Relaxed structures: Fm-3m Pt(111) on Cmc21 Si2N2O(110)

15 cells of Pt(111) on 4 of Si2N2O(110), with [31-4] along [001]; the film is strained by +4.5% and −3.8% in the plane and −0.5% along its normal. The learned potential PET-MAD placed the film on the substrate, for up to three pairs of terminations. DFT then relaxed up to 6 Å on each side of the interface, with the rest of the substrate held and the rest of the film rigid, and the same atoms of each slab alone.

The interface (N64O32Pt90Si64), relaxed in r2SCAN+rVV10:
250
Lattice="9.6977 0 0 0 10.4348 0 0 0 44.8" pbc="T T F"
N 0.728 2.259 7.196
N 5.576 2.259 7.196
N 0.728 7.476 7.196
N 5.576 7.476 7.196
Si 2.231 2.621 7.612
Si 7.08 2.621 7.612
Si 2.231 7.838 7.612
Si 7.08 7.838 7.612
O 2.815 4.103 7.722
O 7.663 4.103 7.722
O 2.815 9.321 7.722
O 7.663 9.321 7.722
N 3.181 1.462 8.354
N 8.029 1.462 8.354
N 3.181 6.679 8.354
N 8.029 6.679 8.354
Si 0.028 1.683 8.596
Si 4.876 1.683 8.596
Si 0.028 6.901 8.596
Si 4.876 6.901 8.596
Si 2.426 0.007 8.875
Si 7.275 0.007 8.875
Si 2.426 5.224 8.875
Si 7.275 5.224 8.875
N 0.745 0.19 9.163
N 5.594 0.19 9.163
N 0.745 5.407 9.163
N 5.594 5.407 9.163
O 0.22 2.77 9.83
O 5.069 2.77 9.83
O 0.22 7.987 9.83
O 5.069 7.987 9.83
Si 4.846 4.314 10.281
Si 9.695 4.314 10.281
N 3.168 4.71 10.339
N 8.017 4.71 10.339
Si 4.846 9.531 10.281
Si 9.695 9.531 10.281
N 3.168 9.927 10.339
N 8.017 9.927 10.339
N 0.747 4.506 11.819
N 5.596 4.506 11.819
N 0.747 9.723 11.819
N 5.596 9.723 11.819
Si 2.42 4.879 11.883
Si 7.269 4.879 11.883
Si 2.42 10.097 11.883
Si 7.269 10.097 11.883
O 2.679 1.174 12.414
O 7.528 1.174 12.414
O 2.679 6.391 12.414
O 7.528 6.391 12.414
N 3.174 3.775 12.974
N 8.023 3.775 12.974
N 3.174 8.992 12.974
N 8.023 8.992 12.974
Si 4.848 4.005 13.29
Si 9.697 4.005 13.29
Si 4.848 9.223 13.29
Si 9.697 9.223 13.29
Si 2.423 2.328 13.528
Si 7.272 2.328 13.528
Si 2.423 7.545 13.528
Si 7.272 7.545 13.528
N 0.749 2.558 13.844
N 5.598 2.558 13.844
N 0.749 7.776 13.844
N 5.598 7.776 13.844
O 0.255 5.16 14.404
O 5.104 5.16 14.404
O 0.255 10.377 14.404
O 5.104 10.377 14.404
Si 4.848 1.455 14.94
Si 9.697 1.455 14.94
Si 4.848 6.672 14.94
Si 9.697 6.672 14.94
N 3.174 1.84 15.005
N 8.023 1.84 15.005
N 3.174 7.058 15.005
N 8.023 7.058 15.005
N 0.749 1.605 16.482
N 5.598 1.605 16.482
Si 2.423 1.991 16.547
Si 7.272 1.991 16.547
N 0.749 6.823 16.482
N 5.598 6.823 16.482
Si 2.423 7.208 16.547
Si 7.272 7.208 16.547
O 2.679 3.503 17.082
O 7.528 3.503 17.082
O 2.679 8.721 17.082
O 7.528 8.721 17.082
N 3.174 0.887 17.642
N 8.023 0.887 17.642
N 3.174 6.105 17.642
N 8.023 6.105 17.642
Si 4.848 1.118 17.958
Si 9.697 1.118 17.958
Si 4.848 6.335 17.958
Si 9.697 6.335 17.958
Si 2.423 4.658 18.196
Si 7.272 4.658 18.196
Si 2.423 9.875 18.196
Si 7.272 9.875 18.196
N 0.749 4.888 18.512
N 5.598 4.888 18.512
N 0.749 10.106 18.512
N 5.598 10.106 18.512
O 0.255 2.272 19.073
O 5.104 2.272 19.073
O 0.255 7.489 19.073
O 5.104 7.489 19.073
Si 0.003 3.782 19.605
Si 4.859 3.782 19.61
Si 4.842 9 19.601
Si 9.691 9.002 19.603
N 3.187 4.165 19.664
N 8.03 4.196 19.695
N 3.172 9.396 19.673
N 8.017 9.399 19.69
N 0.777 3.888 21.126
N 5.625 3.921 21.149
N 0.743 9.149 21.134
N 5.597 9.125 21.137
Si 2.435 4.329 21.201
Si 7.262 9.524 21.244
Si 2.411 9.572 21.213
Si 7.294 4.31 21.258
O 2.62 5.882 21.648
O 2.654 0.659 21.724
O 7.565 0.566 21.863
O 7.527 5.788 21.899
N 3.203 3.24 22.306
N 8.065 3.184 22.339
N 3.156 8.458 22.304
N 7.994 8.418 22.35
Si 0.042 3.446 22.614
Si 4.875 3.428 22.621
Si 4.835 8.63 22.605
Si 9.671 8.701 22.614
Si 2.353 7.006 22.8
Si 2.462 1.791 22.889
Si 7.327 1.752 22.947
Si 7.247 6.989 22.967
N 5.656 2.001 23.2
N 5.557 7.191 23.229
N 0.701 7.263 23.17
N 0.813 2.059 23.252
O 0.322 4.694 23.594
O 0.27 9.943 23.605
O 5.127 4.603 23.715
O 5.217 9.798 23.658
Si 4.896 0.841 24.24
N 3.028 6.416 24.233
N 3.253 1.219 24.277
Si 0.047 6.121 24.307
Si 4.697 6.08 24.261
Si 0.135 0.941 24.396
N 8.125 1.352 24.483
N 8.059 6.558 24.465
Pt 7.306 5.365 26.028
Pt 2.184 7.032 26.037
Pt 7.708 2.655 26.086
Pt 8.968 7.753 26.171
Pt 8.139 10.357 26.181
Pt 3.12 1.562 26.295
Pt 1.151 10.146 26.282
Pt 5.666 0.786 26.398
Pt 0.628 2.453 26.368
Pt 5.178 3.49 26.429
Pt 2.672 4.265 26.456
Pt 0.193 5.154 26.473
Pt 4.774 6.23 26.528
Pt 6.345 8.391 26.469
Pt 3.778 9.138 26.465
Pt 1.009 8.248 28.257
Pt 6.904 4.154 28.375
Pt 8.13 9.094 28.514
Pt 0.287 0.72 28.601
Pt 7.426 1.411 28.597
Pt 2.841 10.369 28.637
Pt 4.826 2.011 28.706
Pt 2.253 2.694 28.658
Pt 9.414 3.525 28.659
Pt 4.241 4.737 28.733
Pt 1.674 5.57 28.682
Pt 8.767 6.313 28.65
Pt 6.208 6.878 28.705
Pt 3.578 7.554 28.653
Pt 5.465 9.673 28.692
Pt 6.431 2.625 30.834
Pt 8.354 4.702 30.839
Pt 2.501 8.805 30.831
Pt 9.657 9.524 30.785
Pt 7.076 10.265 30.841
Pt 4.458 0.456 30.871
Pt 1.874 1.157 30.866
Pt 9.005 1.879 30.853
Pt 3.811 3.228 30.923
Pt 1.237 3.972 30.894
Pt 5.801 5.34 30.852
Pt 3.203 6.035 30.884
Pt 0.616 6.798 30.852
Pt 7.73 7.517 30.853
Pt 5.114 8.124 30.91
Pt 8.592 0.299 33.084
Pt 6.006 0.994 33.084
Pt 3.42 1.69 33.084
Pt 0.834 2.386 33.084
Pt 7.946 3.081 33.084
Pt 5.36 3.777 33.084
Pt 2.773 4.473 33.084
Pt 0.188 5.168 33.084
Pt 7.299 5.864 33.084
Pt 4.713 6.559 33.084
Pt 2.127 7.255 33.084
Pt 9.239 7.951 33.084
Pt 6.653 8.646 33.084
Pt 4.066 9.342 33.084
Pt 1.481 10.038 33.084
Pt 2.999 0.088 35.315
Pt 0.413 0.784 35.315
Pt 7.525 1.48 35.315
Pt 4.939 2.175 35.315
Pt 2.353 2.871 35.315
Pt 9.464 3.567 35.315
Pt 6.878 4.262 35.315
Pt 4.292 4.958 35.315
Pt 1.706 5.654 35.315
Pt 8.818 6.349 35.315
Pt 6.232 7.045 35.315
Pt 3.646 7.741 35.315
Pt 1.06 8.436 35.315
Pt 8.171 9.132 35.315
Pt 5.585 9.828 35.315
Pt 4.515 0.567 37.587
Pt 1.929 1.263 37.587
Pt 9.041 1.958 37.587
Pt 6.455 2.654 37.587
Pt 3.869 3.35 37.587
Pt 1.283 4.045 37.587
Pt 8.394 4.741 37.587
Pt 5.808 5.437 37.587
Pt 3.222 6.132 37.587
Pt 0.636 6.828 37.587
Pt 7.748 7.524 37.587
Pt 5.162 8.219 37.587
Pt 2.576 8.915 37.587
Pt 9.687 9.611 37.587
Pt 7.101 10.306 37.587

The strained slab of Fm-3m Pt(111) alone (Pt90), relaxed in r2SCAN+rVV10:
90
Lattice="9.6977 0 0 0 10.4348 0 0 0 25.6" pbc="T T F"
Pt 8.517 0.086 7.221
Pt 5.93 0.778 7.222
Pt 3.344 1.474 7.221
Pt 0.758 2.172 7.22
Pt 7.87 2.868 7.221
Pt 5.283 3.559 7.222
Pt 2.697 4.258 7.221
Pt 0.111 4.954 7.221
Pt 7.223 5.649 7.222
Pt 4.636 6.342 7.222
Pt 2.05 7.04 7.221
Pt 9.163 7.738 7.221
Pt 6.576 8.43 7.222
Pt 3.99 9.125 7.222
Pt 1.405 9.825 7.221
Pt 0.342 0.609 9.482
Pt 7.453 1.303 9.482
Pt 4.866 1.996 9.483
Pt 2.281 2.694 9.482
Pt 9.393 3.391 9.483
Pt 6.806 4.084 9.483
Pt 4.22 4.779 9.483
Pt 1.634 5.477 9.482
Pt 8.746 6.174 9.482
Pt 6.16 6.866 9.483
Pt 3.574 7.562 9.483
Pt 0.988 8.261 9.482
Pt 8.1 8.956 9.482
Pt 5.513 9.649 9.483
Pt 2.927 10.345 9.482
Pt 4.458 0.423 11.701
Pt 1.873 1.12 11.701
Pt 8.984 1.817 11.701
Pt 6.398 2.511 11.701
Pt 3.812 3.206 11.701
Pt 1.226 3.903 11.701
Pt 8.338 4.6 11.701
Pt 5.751 5.293 11.701
Pt 3.165 5.989 11.701
Pt 0.58 6.686 11.7
Pt 7.691 7.382 11.701
Pt 5.105 8.076 11.701
Pt 2.519 8.772 11.701
Pt 9.631 9.469 11.7
Pt 7.044 10.164 11.701
Pt 8.575 0.231 13.916
Pt 5.989 0.926 13.916
Pt 3.402 1.622 13.916
Pt 0.816 2.318 13.916
Pt 7.928 3.013 13.916
Pt 5.342 3.709 13.916
Pt 2.756 4.405 13.916
Pt 0.17 5.1 13.916
Pt 7.282 5.796 13.916
Pt 4.696 6.492 13.916
Pt 2.109 7.187 13.916
Pt 9.221 7.883 13.916
Pt 6.635 8.579 13.916
Pt 4.049 9.274 13.916
Pt 1.463 9.97 13.916
Pt 2.981 0.021 16.147
Pt 0.395 0.716 16.147
Pt 7.507 1.412 16.147
Pt 4.921 2.108 16.147
Pt 2.335 2.803 16.147
Pt 9.447 3.499 16.147
Pt 6.861 4.195 16.147
Pt 4.274 4.89 16.147
Pt 1.688 5.586 16.147
Pt 8.8 6.282 16.147
Pt 6.214 6.977 16.147
Pt 3.628 7.673 16.147
Pt 1.042 8.368 16.147
Pt 8.153 9.064 16.147
Pt 5.568 9.76 16.147
Pt 4.498 0.499 18.419
Pt 1.911 1.195 18.419
Pt 9.023 1.891 18.419
Pt 6.437 2.586 18.419
Pt 3.851 3.282 18.419
Pt 1.265 3.978 18.419
Pt 8.377 4.673 18.419
Pt 5.791 5.369 18.419
Pt 3.205 6.065 18.419
Pt 0.619 6.76 18.419
Pt 7.73 7.456 18.419
Pt 5.144 8.152 18.419
Pt 2.558 8.847 18.419
Pt 9.67 9.543 18.419
Pt 7.084 10.239 18.419
